Relaxed point defects in Ag2ZnGeS4 (I-4)

Each is one defect in a periodic cell, named by the atoms that it adds and removes. Nearby atoms may have rearranged, and its site needn't be the most stable one. Unless it was free, the lattice is the bulk crystal's, which may come from another functional.

One S vacancy (Ag12Ge6S23Zn6, charge +2), relaxed in r2SCAN:
47
Lattice="-8.6163 2.8721 -5.2054 -2.8721 8.6163 5.2054 2.8721 8.6163 -5.2054" pbc="T T T"
Ag -5.843 8.254 -7.698
Zn -2.597 10.973 -7.355
Ag -6.184 14.616 -7.39
S -4.481 10.12 -6.505
S -7.106 12.586 -6.492
S -7.394 6.897 -6.271
Ge -5.364 6.366 -5.736
Ag -8.541 14.375 -5.304
Ag -2.753 8.685 -5.219
Ge -5.71 11.463 -5.176
S -4.41 12.833 -4.007
S -4.485 7.158 -3.912
S -1.109 10.095 -3.894
S -6.955 10.164 -3.863
S -6.907 15.837 -3.923
S 1.232 6.937 -3.822
Zn -5.585 14.318 -2.701
Ag -2.894 5.652 -2.617
Zn 0.021 8.516 -2.607
Zn -5.772 8.646 -2.609
Ag -2.836 11.43 -2.598
Ag -8.674 11.534 -2.616
S -1.594 7.407 -1.356
S -7.239 13.248 -1.388
S -7.252 7.422 -1.285
S -4.286 9.851 -1.299
S -1.469 13.141 -1.315
S -4.211 15.562 -1.279
S -1.43 1.717 -1.248
S -4.263 4.032 -1.233
S -9.997 9.895 -1.244
Ag -0.44 16.923 -0.303
Ag -5.762 11.531 -0.056
Ag -5.687 5.826 -0.015
Ge -2.905 8.643 -0.033
Ge -8.62 8.65 0.004
Ge -2.866 14.292 -0.014
Ge -2.811 2.901 0.057
Ag -0.069 6.006 0.065
S -1.627 10.021 1.19
S -7.38 10.056 1.233
S -4.126 12.94 1.234
S -1.629 4.356 1.259
S -4.102 7.296 1.288
Zn -2.884 11.441 2.477
Zn -2.883 5.813 2.602
Ag -5.736 8.696 2.661

One S vacancy (Ag12Ge6S23Zn6, charge -2), relaxed in r2SCAN:
47
Lattice="-8.6163 2.8721 -5.2054 -2.8721 8.6163 5.2054 2.8721 8.6163 -5.2054" pbc="T T T"
Ag -5.729 8.84 -7.986
Zn -3.368 11.586 -7.839
S -7.137 7.169 -6.727
S -7.105 12.668 -6.485
S -4.376 10.113 -6.278
Ge -6.081 5.63 -5.28
Ge -5.803 11.403 -5.163
Ag -2.79 8.431 -5.089
Ag -7.8 3.497 -4.731
S 1.206 7.259 -4.11
S -4.653 7.07 -4
S -4.532 12.831 -3.974
S -6.971 15.854 -3.977
S -7.066 10.098 -3.873
S -1.202 10.101 -3.914
Zn -5.737 8.572 -2.672
Zn -5.744 14.348 -2.657
Ag -3.002 5.78 -2.602
Zn 0.014 8.576 -2.609
Ag -2.885 11.478 -2.591
Ag -7.802 5.071 -2.5
Ag -8.675 11.568 -2.509
S -7.324 7.401 -1.379
S -4.204 15.584 -1.39
S -4.224 3.91 -1.348
S -1.507 7.38 -1.268
S -4.31 9.816 -1.27
S -7.216 13.224 -1.333
S -1.491 13.162 -1.285
S -10.085 9.934 -1.154
S -1.292 1.653 -1.113
Ag -5.761 5.647 -0.286
Ge -2.802 2.878 0.047
Ag -0.041 5.598 0.024
Ge -8.635 8.644 -0.017
Ge -2.904 8.605 -0.012
Ag -0.014 11.434 -0.016
Ag -5.919 11.453 -0.042
Ge -2.889 14.389 -0.023
S -4.147 7.203 1.224
S -4.18 13.008 1.188
S -1.74 10.013 1.279
S -1.597 4.159 1.45
S -7.534 10.025 1.359
Zn -2.852 5.788 2.598
Ag -5.649 8.797 2.629
Zn -2.933 11.624 2.595

One S vacancy (Ag12Ge6S23Zn6, charge +1, atomic moments summing to 0.7 μB), loosely relaxed in r2SCAN:
47
Lattice="-8.6163 2.8721 -5.2054 -2.8721 8.6163 5.2054 2.8721 8.6163 -5.2054" pbc="T T T"
Ag -5.958 8.317 -7.773
Ag -6.125 14.595 -7.452
Zn -2.636 10.989 -7.395
S -4.488 10.121 -6.513
S -7.103 12.598 -6.53
S -7.363 6.765 -6.155
Ge -5.13 6.597 -5.895
Ag -8.535 14.365 -5.283
Ag -8.571 8.796 -5.215
Ge -5.706 11.477 -5.2
Ge 0.035 11.49 -5.152
Ge -5.769 17.25 -5.2
Ag -2.897 8.555 -5.092
S -4.393 12.858 -4.058
S 1.186 7.003 -3.867
S -1.18 10.073 -3.924
S -6.932 10.182 -3.871
S -6.908 15.831 -3.924
S -4.587 7.026 -3.754
Zn -5.627 14.24 -2.69
Ag -2.838 5.636 -2.61
Zn -0.038 8.537 -2.602
Zn -5.719 8.674 -2.617
Ag -2.863 11.436 -2.601
Ag -8.647 11.546 -2.578
Ag -2.909 17.297 -2.547
S -7.21 13.204 -1.352
S -1.471 1.709 -1.278
S -1.564 7.4 -1.293
S -7.252 7.464 -1.307
S -10.001 9.88 -1.266
S -1.476 13.139 -1.307
S -4.253 15.552 -1.285
S -4.265 4.018 -1.248
S -4.282 9.878 -1.244
Ag -0.377 16.983 -0.301
Ag -5.669 5.864 -0.079
Ge -2.891 8.656 -0.003
Ag -5.767 11.596 -0.033
Ge -2.887 14.31 -0.029
S -1.658 4.344 1.237
S -1.614 10.021 1.225
S -7.396 10.063 1.214
S -4.109 7.301 1.3
S -4.068 12.936 1.261
Zn -2.897 5.796 2.594
Zn -2.811 11.475 2.559

One S vacancy (Ag12Ge6S23Zn6, charge -1, atomic moments summing to 0.7 μB), relaxed in r2SCAN:
47
Lattice="-8.6163 2.8721 -5.2054 -2.8721 8.6163 5.2054 2.8721 8.6163 -5.2054" pbc="T T T"
Ag -5.776 8.725 -7.917
Zn -3.184 11.535 -7.844
S -7.152 7.066 -6.604
S -7.023 12.713 -6.593
S -4.39 10.174 -6.366
Ge -6.031 5.67 -5.152
Ag -2.833 8.5 -5.166
Ge -5.8 11.452 -5.192
Ge -5.788 17.226 -5.215
Ag -7.692 3.476 -4.841
S 1.219 7.208 -4.059
S -4.645 7.119 -3.975
S -4.565 12.86 -3.952
S -6.991 15.827 -3.957
S -7.067 10.136 -3.916
S -1.226 10.104 -3.932
Ag -7.748 5.097 -2.653
Zn -5.771 8.627 -2.651
Ag -2.968 5.801 -2.621
Zn 0.017 8.597 -2.636
Ag -2.894 11.494 -2.608
Zn -5.797 14.337 -2.591
Ag -8.699 11.541 -2.502
S -4.244 3.966 -1.359
S -7.337 7.401 -1.395
S -4.231 15.563 -1.353
S -1.5 7.415 -1.28
S -4.307 9.836 -1.277
S -1.506 13.15 -1.273
S -7.298 13.2 -1.244
S -1.331 1.634 -1.107
S -10.1 9.907 -1.149
Ag -5.787 5.683 -0.235
Ag 0.022 11.406 -0.072
Ge -2.831 2.876 0.039
Ag -0.077 5.638 0.022
Ge -2.909 8.616 -0.017
Ag -5.86 11.478 -0.001
Ge -2.889 14.375 0
S -4.146 7.214 1.227
S -4.152 12.995 1.24
S -7.509 9.997 1.331
S -1.713 10.015 1.258
S -1.625 4.167 1.419
Zn -2.891 5.77 2.595
Zn -2.926 11.551 2.608
Ag -5.666 8.752 2.653

One S vacancy (Ag12Ge6S23Zn6, charge -3, atomic moments summing to 0.7 μB), loosely relaxed in r2SCAN:
47
Lattice="-8.6163 2.8721 -5.2054 -2.8721 8.6163 5.2054 2.8721 8.6163 -5.2054" pbc="T T T"
Ag -5.725 8.823 -7.964
Zn -3.369 11.613 -7.896
S -7.158 7.159 -6.722
S -7.096 12.665 -6.477
S -4.368 10.138 -6.289
Ge -6.086 5.631 -5.247
Ge -5.794 11.405 -5.159
Ag -2.756 8.489 -5.072
Ag -7.863 3.479 -4.747
S 1.206 7.255 -4.087
S -4.617 7.102 -4.037
S -6.973 15.863 -3.97
S -7.052 10.076 -3.878
S -1.183 10.096 -3.886
S -4.538 12.828 -3.944
Zn -5.742 8.529 -2.661
Ag -7.776 5.092 -2.555
Ag -3.036 5.742 -2.61
Zn 0.009 8.576 -2.595
Ag -2.853 11.479 -2.591
Zn -5.767 14.353 -2.643
Ag -8.669 11.551 -2.549
S -4.315 3.924 -1.376
S -7.308 7.365 -1.371
S -4.215 15.587 -1.384
S -1.514 7.349 -1.273
S -4.316 9.812 -1.282
S -7.226 13.206 -1.328
S -1.494 13.184 -1.279
S -1.198 1.567 -1.129
S -10.136 10.011 -1.141
Ag -5.785 5.63 -0.297
Ge -2.76 2.9 0.02
Ge -2.907 8.594 -0.033
Ge -8.649 8.676 -0.041
Ag -5.922 11.439 -0.023
Ag 0.016 11.471 -0.038
Ge -2.901 14.391 -0.004
Ag -0.062 5.569 0.051
S -4.154 7.211 1.211
S -1.712 10.013 1.215
S -4.179 12.98 1.201
S -7.541 10.037 1.387
S -1.588 4.201 1.534
Zn -2.85 5.834 2.618
Ag -5.646 8.805 2.646
Zn -2.917 11.573 2.587

One Ag vacancy (Ag11Ge6S24Zn6, charge -1), relaxed in r2SCAN:
47
Lattice="-8.6163 2.8721 -5.2054 -2.8721 8.6163 5.2054 2.8721 8.6163 -5.2054" pbc="T T T"
Ag -5.79 8.68 -7.876
S -7.092 6.964 -6.511
S -4.358 10.291 -6.511
S -7.134 12.695 -6.505
Ge -5.757 5.725 -5.197
Ag -8.607 8.587 -5.197
Ag -2.839 8.635 -5.221
Ge -5.75 11.485 -5.235
Ag -8.615 14.364 -5.197
S -7.003 4.297 -4.066
S -4.52 7.138 -3.958
S 1.251 7.189 -4.048
S -6.957 10.118 -3.928
S -1.214 10.134 -3.931
S -4.544 12.865 -3.946
S -6.95 15.849 -3.932
Zn -5.771 2.909 -2.681
Ag -8.578 5.695 -2.687
Zn 0.03 8.587 -2.674
Ag -2.87 5.746 -2.606
Zn -5.743 8.602 -2.612
Ag -2.895 11.493 -2.599
Zn -5.751 14.358 -2.605
Ag -8.673 11.44 -2.545
Zn 0.034 14.381 -2.535
Ag -2.832 17.277 -2.523
S -4.276 4.082 -1.291
S -7.238 7.384 -1.299
S -1.474 7.417 -1.283
S -4.256 9.809 -1.266
S -7.238 13.15 -1.292
S -1.511 13.145 -1.273
S -4.246 15.546 -1.285
S -1.426 1.617 -1.153
S -10.057 9.868 -1.162
Ge -2.856 2.871 -0.035
Ag -5.725 5.762 0.009
Ge -8.632 8.617 -0.035
Ge -2.861 8.609 0.013
Ag -5.773 11.476 0.014
Ge -2.865 14.366 0.036
S -1.684 4.262 1.29
S -4.069 7.239 1.304
S -7.401 9.955 1.292
S -1.666 10.001 1.292
S -4.084 12.949 1.283
Zn -2.907 11.455 2.672

One Zn vacancy (Ag12Ge6S24Zn5, charge -2), relaxed in r2SCAN:
47
Lattice="-8.6163 2.8721 -5.2054 -2.8721 8.6163 5.2054 2.8721 8.6163 -5.2054" pbc="T T T"
Ag -5.684 8.46 -7.913
Zn -2.877 11.442 -7.812
Ag -5.772 14.384 -7.737
S -4.357 10.207 -6.501
S -7.119 12.66 -6.455
S -7.157 6.946 -6.444
Ag -2.795 8.472 -5.305
Ge -5.738 5.681 -5.221
Ge -5.662 11.478 -5.182
Ge -0.011 11.472 -5.214
Ge -5.798 17.239 -5.188
Ag -8.61 20.082 -5.191
Ag -3 14.288 -5.098
Ag -8.49 14.458 -5.083
S -6.988 4.36 -3.881
S -4.571 7.121 -3.921
S 1.245 7.092 -3.884
S -6.959 10.102 -3.947
S -1.217 10.081 -3.943
S -4.672 12.882 -3.852
S -6.76 15.818 -3.862
Ag -2.899 11.568 -2.708
Ag -2.887 5.724 -2.643
Zn -5.757 8.632 -2.604
Zn 0.031 8.612 -2.598
Zn -0.039 14.379 -2.601
Ag -8.506 11.589 -2.523
Ag -2.99 17.185 -2.519
S -7.2 13.34 -1.355
S -4.276 15.402 -1.362
S -1.502 1.654 -1.299
S -4.274 4.078 -1.261
S -7.235 7.448 -1.271
S -1.516 7.413 -1.295
S -9.982 9.862 -1.344
S -4.248 9.861 -1.285
S -1.453 13.129 -1.247
Ag -5.818 11.636 -0.105
Ag -0.01 5.76 0.011
Ge -2.891 8.635 -0.009
Ge -2.875 14.407 -0.038
S -7.377 10.041 1.218
S -1.684 4.249 1.276
S -4.12 7.25 1.253
S -1.642 9.991 1.263
S -4.051 12.978 1.264
Zn -2.85 11.494 2.589

One Ge vacancy (Ag12Ge5S24Zn6, charge -4), relaxed in r2SCAN:
47
Lattice="-8.6163 2.8721 -5.2054 -2.8721 8.6163 5.2054 2.8721 8.6163 -5.2054" pbc="T T T"
Ag -5.759 11.472 -10.254
Zn -2.867 11.295 -7.816
Ag -5.61 8.73 -7.654
Ag -5.863 14.218 -7.703
S -7.133 6.966 -6.503
S -4.381 10.467 -6.478
S -7.141 12.607 -6.4
Ag -3.111 8.687 -5.447
Ge -5.746 5.733 -5.235
Ge -0.051 11.499 -5.215
Ge -5.731 17.172 -5.221
Ag -8.575 8.693 -4.943
Ag -2.868 14.228 -4.917
S -6.84 10.099 -4.014
S -1.3 10.116 -4.015
S -4.618 12.846 -3.969
S -6.904 4.367 -3.916
S -4.561 7.1 -3.926
S -6.951 15.87 -3.909
S 1.159 7.122 -3.816
Zn -5.96 8.606 -2.675
Ag -8.476 11.362 -2.726
Ag -2.987 11.577 -2.678
Zn -5.568 14.346 -2.686
Ag -2.869 5.791 -2.593
Zn 0.019 14.34 -2.574
Ag -2.908 17.214 -2.594
Zn -0.005 8.855 -2.543
S -7.253 13.207 -1.366
S -4.229 4.074 -1.347
S -1.481 7.423 -1.282
S -4.246 9.74 -1.332
S -1.489 1.651 -1.25
S -7.24 7.295 -1.237
S -10.004 9.829 -1.239
S -1.489 13.161 -1.231
S -4.282 15.627 -1.168
Ag 0.073 11.437 -0.2
Ag -5.679 11.556 -0.21
Ge -2.866 8.612 -0.013
Ge -2.851 14.408 0.038
S -7.306 9.996 1.133
S -1.666 4.252 1.252
S -4.071 7.218 1.292
S -1.667 9.971 1.308
S -4.083 12.97 1.263
Zn -2.859 11.476 2.612

One Ge vacancy (Ag12Ge5S24Zn6, charge -3, atomic moments summing to 0.7 μB), relaxed in r2SCAN:
47
Lattice="-8.6163 2.8721 -5.2054 -2.8721 8.6163 5.2054 2.8721 8.6163 -5.2054" pbc="T T T"
Ag -5.744 11.473 -10.274
Zn -2.855 11.321 -7.822
Ag -5.621 8.686 -7.663
Ag -5.836 14.252 -7.744
S -7.144 6.962 -6.488
S -4.394 10.445 -6.515
S -7.149 12.666 -6.426
Ag -3.087 8.73 -5.404
Ag -8.543 14.336 -5.289
Ge -5.741 5.735 -5.236
Ge -0.042 11.481 -5.208
Ag -8.62 8.693 -4.956
Ag -2.921 14.225 -4.925
S -6.866 10.1 -4.048
S -1.286 10.108 -3.973
S -4.663 12.824 -3.975
S -6.895 4.366 -3.912
S -4.551 7.118 -3.94
S -6.927 15.868 -3.901
S 1.186 7.107 -3.83
Zn -5.933 8.627 -2.69
Ag -8.476 11.369 -2.738
Ag -2.987 11.601 -2.7
Zn -5.571 14.336 -2.657
Ag -2.891 5.779 -2.6
Zn 0.013 14.356 -2.569
Ag -2.898 17.209 -2.601
Zn 0.015 8.769 -2.539
S -4.237 9.759 -1.354
S -7.256 13.196 -1.364
S -4.236 4.071 -1.315
S -1.486 7.406 -1.281
S -1.489 1.64 -1.246
S -7.219 7.318 -1.241
S -9.992 9.833 -1.248
S -1.489 13.152 -1.235
S -4.277 15.632 -1.167
Ag -5.674 11.55 -0.202
Ge -8.591 8.574 -0.016
Ge -2.876 8.613 -0.022
Ge -2.86 14.397 0.037
S -7.3 10.002 1.146
S -1.671 4.237 1.279
S -4.078 7.209 1.27
S -1.673 9.965 1.305
S -4.087 12.969 1.269
Zn -2.865 11.474 2.614

One interstitial S atom (Ag12Ge6S25Zn6, charge -2), loosely relaxed in r2SCAN:
49
Lattice="-8.6163 2.8721 -5.2054 -2.8721 8.6163 5.2054 2.8721 8.6163 -5.2054" pbc="T T T"
Ag -5.745 8.542 -7.703
S -7.085 12.755 -6.451
S -4.329 10.329 -6.44
S -7.215 7.09 -6.206
Ge -5.534 5.671 -5.31
Ag -2.773 8.538 -5.199
Ge -5.715 11.524 -5.172
Ag -3.045 14.367 -5.162
Ge -5.821 17.279 -5.166
Ag -8.563 14.395 -5.103
S -4.609 7.331 -3.968
S -1.139 10.104 -3.962
S -7.018 10.16 -3.999
S -6.903 4.423 -3.948
S 1.412 7.251 -3.926
S -6.884 15.912 -3.894
S -4.592 12.885 -3.789
Zn -5.844 8.689 -2.674
Ag -2.721 11.605 -2.678
Zn -5.756 2.944 -2.611
Ag -8.547 5.77 -2.602
Ag -2.993 5.768 -2.629
Zn 0.098 8.64 -2.601
Ag -8.458 11.365 -2.418
S -8.016 13.735 -2.3
Zn -5.742 13.86 -1.931
S -4.172 9.822 -1.466
S -1.475 1.782 -1.399
S -1.521 7.437 -1.419
S -7.261 7.513 -1.274
S -10.029 9.914 -1.272
S -1.361 13.195 -1.263
S -4.123 15.508 -1.271
S -4.29 4.123 -1.203
Ag -5.82 10.943 -0.169
Ag -0.174 5.866 -0.058
Ge -2.908 8.598 -0.092
Ag 0.012 0.231 -0.026
Ge -2.837 2.906 -0.033
Ge -2.688 14.422 0.077
S -6.393 13.226 0.265
S -4.108 7.185 1.173
S -1.684 9.873 1.204
S -1.646 4.253 1.3
S -7.469 9.927 1.416
S -3.69 13.064 1.433
Zn -2.838 5.798 2.568
Ag -5.648 8.593 2.613
Zn -2.53 11.533 2.652

One interstitial S atom (Ag12Ge6S25Zn6, charge -1, atomic moments summing to 0.7 μB), loosely relaxed in r2SCAN:
49
Lattice="-8.6163 2.8721 -5.2054 -2.8721 8.6163 5.2054 2.8721 8.6163 -5.2054" pbc="T T T"
Ag -5.707 8.559 -7.72
S -4.336 10.364 -6.447
S -7.125 12.774 -6.426
S -7.192 7.126 -6.241
Ge -5.587 5.717 -5.294
Ag -8.608 3.062 -5.163
Ag -2.819 8.6 -5.198
Ge -5.727 11.55 -5.175
Ag -2.972 14.311 -5.233
Ge -5.801 17.24 -5.138
Ag -8.622 14.387 -4.989
S -6.963 10.13 -3.993
S -1.158 10.143 -3.964
S -6.889 4.435 -3.944
S 1.363 7.224 -3.883
S -4.584 7.294 -3.923
S -4.555 12.9 -3.827
S -6.869 15.846 -3.845
Ag -2.806 5.754 -2.933
Zn -5.746 2.993 -2.564
Ag -8.567 5.754 -2.59
Zn -5.81 8.689 -2.613
Zn 0.067 8.669 -2.595
Ag -8.621 11.216 -2.571
Ag -2.743 11.613 -2.639
S -8.024 13.577 -2.223
Zn -5.742 14.125 -2.184
S -1.541 7.417 -1.425
S -4.179 9.848 -1.412
S -1.448 1.762 -1.339
S -4.184 4.175 -1.297
S -7.254 7.49 -1.255
S -4.105 15.593 -1.266
S -10.067 9.855 -1.189
S -1.367 13.186 -1.234
Ge -2.917 8.575 -0.089
Ge -2.833 2.93 -0.028
Ag -0.163 5.893 -0.025
Ag -5.752 10.875 0.079
S -6.38 13.241 0.05
Ge -2.708 14.439 0.051
S -4.113 7.174 1.184
S -1.72 9.87 1.236
S -1.634 4.266 1.304
S -3.744 12.997 1.352
S -7.519 9.916 1.475
Zn -2.844 5.778 2.581
Ag -5.598 8.658 2.559
Zn -2.592 11.529 2.713

One interstitial Ag atom (Ag13Ge6S24Zn6, charge +1), relaxed in r2SCAN:
49
Lattice="-8.6163 2.8721 -5.2054 -2.8721 8.6163 5.2054 2.8721 8.6163 -5.2054" pbc="T T T"
Ag -5.752 8.6 -7.773
Zn -2.91 11.478 -7.821
Ag -5.767 14.395 -7.775
S -7.203 6.995 -6.476
S -4.355 10.253 -6.483
S -7.103 12.69 -6.483
Ge -5.894 5.748 -5.202
Ag -2.877 8.612 -5.19
Ge -5.732 11.472 -5.22
Ge -0.005 11.466 -5.203
Ag -8.557 14.344 -5.189
Ag -2.875 14.365 -5.198
Ag -2.875 5.744 -5.072
S -6.941 10.091 -3.951
S -7.026 4.356 -3.905
S -4.663 7.11 -3.869
S 1.276 7.136 -3.918
S -1.208 10.077 -3.938
S -4.513 12.841 -3.935
S -6.959 15.877 -3.913
Ag -8.697 11.348 -2.719
Zn -5.743 14.343 -2.71
Zn 0.038 8.633 -2.624
Ag -2.833 11.495 -2.62
Zn -5.781 8.699 -2.517
Ag -2.855 5.735 -2.295
S -7.411 13.153 -1.387
S -4.08 15.56 -1.394
S -1.496 1.638 -1.264
S -4.293 4.034 -1.259
S -7.237 7.416 -1.262
S -1.456 7.471 -1.268
S -10.025 9.815 -1.275
S -4.228 9.866 -1.277
S -1.4 13.107 -1.307
Ag -0.047 5.773 0.032
Ge -8.631 8.623 -0.012
Ge -2.868 8.642 0.005
Ag -11.473 11.484 0
Ag -5.739 11.486 -0.003
Ge -2.707 14.354 -0.029
S -4.075 7.238 1.25
S -7.437 10.039 1.241
S -1.663 4.237 1.262
S -1.645 10.015 1.27
S -3.946 12.993 1.301
Ag -5.695 8.748 2.455
Zn -2.851 5.746 2.56
Zn -2.85 11.408 2.663

One interstitial Zn atom (Ag12Ge6S24Zn7, charge +2), loosely relaxed in r2SCAN:
49
Lattice="-8.6163 2.8721 -5.2054 -2.8721 8.6163 5.2054 2.8721 8.6163 -5.2054" pbc="T T T"
Ag -5.771 8.587 -7.797
Zn -2.906 11.486 -7.83
Ag -5.777 14.385 -7.78
S -7.219 6.985 -6.503
S -4.384 10.262 -6.535
S -7.109 12.685 -6.482
Ge -5.914 5.742 -5.229
Ag -2.884 8.762 -5.19
Ge -5.728 11.468 -5.233
Ge -0.008 11.479 -5.188
Ag -8.575 14.321 -5.203
Ag -8.641 8.663 -5.145
Zn -2.878 5.742 -5.025
S -4.56 7.071 -3.968
S -4.484 12.828 -3.961
S -6.983 15.893 -3.971
S -7.022 4.359 -3.923
S 1.254 7.142 -3.92
S -6.902 10.078 -3.935
S -1.199 10.097 -3.906
Zn -5.74 14.359 -2.855
Ag -8.621 11.428 -2.731
Zn 0.02 8.626 -2.598
Ag -2.82 11.521 -2.609
Zn -5.738 8.693 -2.499
Ag -2.877 5.748 -2.32
S -1.542 1.606 -1.253
S -4.292 4.036 -1.264
S -7.212 7.402 -1.288
S -4.176 9.847 -1.291
S -9.976 9.853 -1.308
S -1.411 13.136 -1.301
S -7.23 13.216 -1.269
S -4.267 15.502 -1.259
S -1.464 7.45 -1.242
Ag -5.721 5.759 0.002
Ge -8.612 8.627 -0.049
Ge -2.864 8.628 0.042
Ag -5.728 11.338 0.02
Ag -11.471 11.467 -0.012
Ge -2.709 14.36 -0.022
S -4.068 13.03 1.241
S -1.654 4.246 1.264
S -4.089 7.239 1.288
S -7.441 10 1.273
S -1.662 10.044 1.296
Ag -5.753 8.666 2.507
Zn -2.826 5.761 2.572
Zn -2.919 11.385 2.69

One interstitial Zn atom (Ag12Ge6S24Zn7, charge +1, atomic moments summing to 0.7 μB), loosely relaxed in r2SCAN:
49
Lattice="-8.6163 2.8721 -5.2054 -2.8721 8.6163 5.2054 2.8721 8.6163 -5.2054" pbc="T T T"
Ag -5.77 8.513 -7.847
Zn -2.942 11.457 -7.805
Ag -5.811 14.402 -7.722
S -7.356 7.102 -6.532
S -4.393 10.178 -6.535
S -7.129 12.661 -6.438
Ge -6.001 5.69 -5.294
Ge -5.702 11.434 -5.25
Ge 0.013 11.468 -5.182
Ag -8.581 14.341 -5.167
Zn -2.969 5.761 -5.079
Ag -8.664 8.692 -5.092
Ag -2.886 8.755 -5.109
S -4.377 12.82 -4.098
S -4.552 7.114 -3.959
S -6.912 15.854 -3.962
S 1.254 7.141 -3.934
S -6.879 10.093 -3.905
S -1.173 10.093 -3.885
S -7.097 4.323 -3.786
Zn -5.641 14.268 -2.888
Ag -8.629 11.438 -2.71
Zn 0.031 8.598 -2.581
Ag -2.833 11.517 -2.618
Zn -5.684 8.682 -2.518
Ag -2.976 5.831 -2.337
S -7.05 13.123 -1.409
S -4.257 3.995 -1.288
S -7.198 7.426 -1.298
S -9.979 9.843 -1.299
S -4.165 9.862 -1.267
S -1.428 13.133 -1.285
S -4.256 15.514 -1.275
S -1.507 1.61 -1.245
S -1.467 7.445 -1.216
Ag -5.626 5.807 -0.092
Ag -5.776 11.336 -0.058
Ge -8.596 8.628 -0.039
Ag -11.435 11.477 0.024
Ge -2.745 14.365 -0.017
Ge -2.845 8.652 0.055
S -4.13 13.068 1.224
S -1.67 4.248 1.296
S -4.081 7.264 1.302
S -7.435 10.003 1.285
S -1.676 10.066 1.332
Ag -5.753 8.678 2.547
Zn -2.847 5.763 2.59
Zn -2.968 11.476 2.663

One interstitial Ge atom (Ag12Ge7S24Zn6, charge +4), loosely relaxed in r2SCAN:
49
Lattice="-8.6163 2.8721 -5.2054 -2.8721 8.6163 5.2054 2.8721 8.6163 -5.2054" pbc="T T T"
Ag -5.859 8.532 -7.779
Zn -2.92 11.526 -7.783
Ag -5.78 14.39 -7.769
S -4.484 10.295 -6.631
S -7.231 6.939 -6.453
S -7.135 12.733 -6.468
Ge -5.748 11.5 -5.265
Ag -8.606 2.906 -5.168
Ge -5.894 5.718 -5.214
Ge -0.013 11.488 -5.154
Ge -2.861 5.737 -5.132
Ag -3.003 9.087 -5.12
S -4.359 7.001 -4.06
S -6.828 10.004 -3.987
S -4.471 12.843 -4.019
S -7.061 15.914 -3.976
S -7.004 4.395 -3.885
S 1.251 7.14 -3.91
S -1.178 10.095 -3.878
Ag -8.726 11.144 -2.976
Zn -5.754 14.375 -3.022
Ag -2.781 11.615 -2.73
Zn 0.058 8.643 -2.596
Zn -5.888 8.997 -2.189
Ag -2.777 5.688 -2.146
S -7.244 7.449 -1.268
S -10.03 9.899 -1.275
S -4.013 9.884 -1.347
S -1.443 13.163 -1.323
S -4.37 15.559 -1.25
S -1.618 1.529 -1.224
S -4.29 4.034 -1.24
S -1.404 7.453 -1.244
S -7.122 13.175 -1.247
Ge -2.689 14.418 -0.059
Ag -5.728 5.799 -0.045
Ge -8.681 8.641 -0.038
Ge -2.817 8.599 0.041
Ag 0.003 11.502 -0.045
Ag -0.058 5.779 0.094
Ag -5.625 10.932 0.155
S -4.211 13.094 1.113
S -1.652 4.244 1.288
S -4.07 7.217 1.255
S -7.531 9.992 1.326
S -1.603 10.028 1.291
Ag -5.668 8.756 2.291
Zn -2.815 5.769 2.587
Zn -2.716 11.028 2.98

One interstitial Ge atom (Ag12Ge7S24Zn6, charge +2), relaxed in r2SCAN:
49
Lattice="-8.6163 2.8721 -5.2054 -2.8721 8.6163 5.2054 2.8721 8.6163 -5.2054" pbc="T T T"
Ag -5.749 8.655 -7.879
Zn -3.117 11.396 -7.86
Ag -5.811 14.317 -7.811
S -7.124 12.67 -6.461
S -7.047 7.023 -6.413
S -4.384 10.203 -6.413
Ge -5.859 17.098 -5.289
Ge -5.689 5.758 -5.178
Ag -8.58 8.631 -5.154
Ge -5.749 11.474 -5.181
Ag -2.86 8.591 -5.128
Ag -2.924 14.46 -5.121
Ge -0.024 11.469 -4.996
S 1.269 7.251 -3.958
S -7.041 15.778 -3.962
S -6.979 4.403 -3.946
S -4.479 7.071 -3.852
S -6.932 10.101 -3.89
S -4.508 12.874 -3.949
S -1.253 10.087 -3.814
Ge -2.886 2.887 -2.986
Zn -5.716 14.383 -2.655
Zn -5.762 8.567 -2.611
Ag -8.578 11.476 -2.588
Zn -0.044 14.375 -2.607
Ag -2.802 5.7 -2.544
Zn -0.006 8.584 -2.527
Ag -2.939 11.539 -2.537
S -9.994 9.8 -1.352
S -7.274 7.352 -1.324
S -4.226 9.751 -1.309
S -7.232 13.193 -1.322
S -1.489 13.172 -1.286
S -4.262 15.612 -1.285
S -1.498 1.758 -1.243
S -4.295 3.971 -1.223
S -1.488 7.371 -1.211
Ag -5.641 11.552 -0.455
Ge -2.77 14.502 -0.059
Ge -2.877 8.593 0.036
Ag -11.35 11.443 0.017
Ag -0.058 11.432 -0.039
S -7.58 9.948 1.19
S -1.656 4.289 1.31
S -4.134 7.263 1.311
S -1.639 9.954 1.302
S -3.893 13.078 1.286
Ag -5.851 8.689 2.568
Zn -2.618 11.569 2.588
